Relaxed structures: P4/mcc TaTe4(100) on Fm-3m TmN(100)

1 cell of TaTe4(100) on 4 of TmN(100), with [001] along [011]; the film is strained by +3.1% and −1.6% in the plane and −0.4% along its normal. The learned potential PET-MAD placed the film on the substrate, for up to three pairs of terminations. DFT then relaxed up to 6 Å on each side of the interface, with the rest of the substrate held and the rest of the film rigid, and the same atoms of each slab alone.

The interface (40 N, 4 Ta, 16 Te and 40 Tm atoms), relaxed in r2SCAN+rVV10:
100
Lattice="6.755 0 0 0 6.755 0 0 0 50.4" pbc="T T F"
Tm 1.689 1.687 7.459
Tm 5.066 1.687 7.459
N 3.374 3.375 7.512
N 6.752 3.375 7.512
Tm 1.689 5.064 7.459
Tm 5.066 5.064 7.459
N 3.374 6.753 7.512
N 6.752 6.753 7.512
Tm 0.001 -0.001 9.881
Tm 3.379 -0.001 9.881
N 1.686 1.689 9.862
N 5.063 1.689 9.862
Tm 0.001 3.377 9.881
Tm 3.379 3.377 9.881
N 1.686 5.067 9.862
N 5.063 5.067 9.862
N 0 0 12.372
N 3.377 0 12.372
Tm 1.689 1.689 12.372
Tm 5.066 1.689 12.372
N 0 3.377 12.372
N 3.377 3.377 12.372
Tm 1.689 5.066 12.372
Tm 5.066 5.066 12.372
Tm 0 0 14.76
Tm 3.377 0 14.76
N 1.689 1.689 14.76
N 5.066 1.689 14.76
Tm 0 3.377 14.76
Tm 3.377 3.377 14.76
N 1.689 5.066 14.76
N 5.066 5.066 14.76
N 0 0 17.149
N 3.377 0 17.149
Tm 1.689 1.689 17.149
Tm 5.066 1.689 17.149
N 0 3.377 17.149
N 3.377 3.377 17.149
Tm 1.689 5.066 17.149
Tm 5.066 5.066 17.149
Tm 0 0 19.537
Tm 3.377 0 19.537
N 1.689 1.689 19.537
N 5.066 1.689 19.537
Tm 0 3.377 19.537
Tm 3.377 3.377 19.537
N 1.689 5.066 19.537
N 5.066 5.066 19.537
N 0 0 21.925
N 3.377 0 21.925
Tm 1.689 1.689 21.925
Tm 5.066 1.689 21.925
N 0 3.377 21.925
N 3.377 3.377 21.925
Tm 1.689 5.066 21.925
Tm 5.066 5.066 21.925
Tm 0 0 24.313
Tm 3.377 0 24.313
N 1.689 1.689 24.313
N 5.066 1.689 24.313
Tm 0 3.377 24.313
Tm 3.377 3.377 24.313
N 1.689 5.066 24.313
N 5.066 5.066 24.313
N 0 0.003 26.712
N 3.377 0.005 26.717
Tm 1.686 1.69 26.709
Tm 5.069 1.69 26.709
N 0 3.38 26.71
N 3.377 3.377 26.694
Tm 1.685 5.067 26.704
Tm 5.071 5.067 26.704
N 1.683 1.693 28.99
N 5.072 1.693 28.99
Tm 3.377 3.375 29.035
N 1.698 5.079 28.96
N 5.057 5.079 28.96
Tm 0 0.006 29.073
Tm 0 3.38 29.096
Tm 3.377 6.748 29.071
Te 0 5.048 32.02
Te 3.377 3.761 32.116
Te 6.753 2.238 33.243
Te 3.376 6.587 33.198
Ta 1.683 4.433 34.247
Ta 5.071 4.434 34.247
Te 0 6.654 35.147
Te 3.378 2.222 35.158
Te 6.754 3.493 36.393
Te 3.377 5.389 36.381
Te 3.379 3.416 38.54
Te 6.754 5.477 38.537
Te 0.004 2.253 39.794
Te 3.381 6.646 39.79
Ta 1.694 4.454 40.642
Ta 5.072 4.453 40.641
Te 3.379 2.344 41.741
Te 0.001 6.573 41.733
Te 0.003 3.861 42.852
Te 3.382 5.039 42.861

The strained slab of P4/mcc TaTe4(100) alone (4 Ta and 16 Te atoms), relaxed in r2SCAN+rVV10:
20
Lattice="6.755 0 0 0 6.755 0 0 0 24" pbc="T T F"
Te 3.374 3.849 6.594
Te 6.751 5.076 6.595
Te 6.752 2.34 7.725
Te 3.374 6.583 7.727
Ta 1.686 4.462 8.795
Ta 5.062 4.462 8.795
Te 3.374 2.253 9.667
Te 6.751 6.673 9.667
Te 6.75 3.486 10.912
Te 3.373 5.434 10.916
Te 3.365 3.428 13.025
Te 6.739 5.489 13.023
Te 6.745 2.265 14.279
Te 3.367 6.658 14.276
Ta 1.68 4.466 15.128
Ta 5.057 4.465 15.127
Te 3.365 2.356 16.227
Te 6.742 6.585 16.218
Te 6.744 3.873 17.338
Te 3.368 5.051 17.346
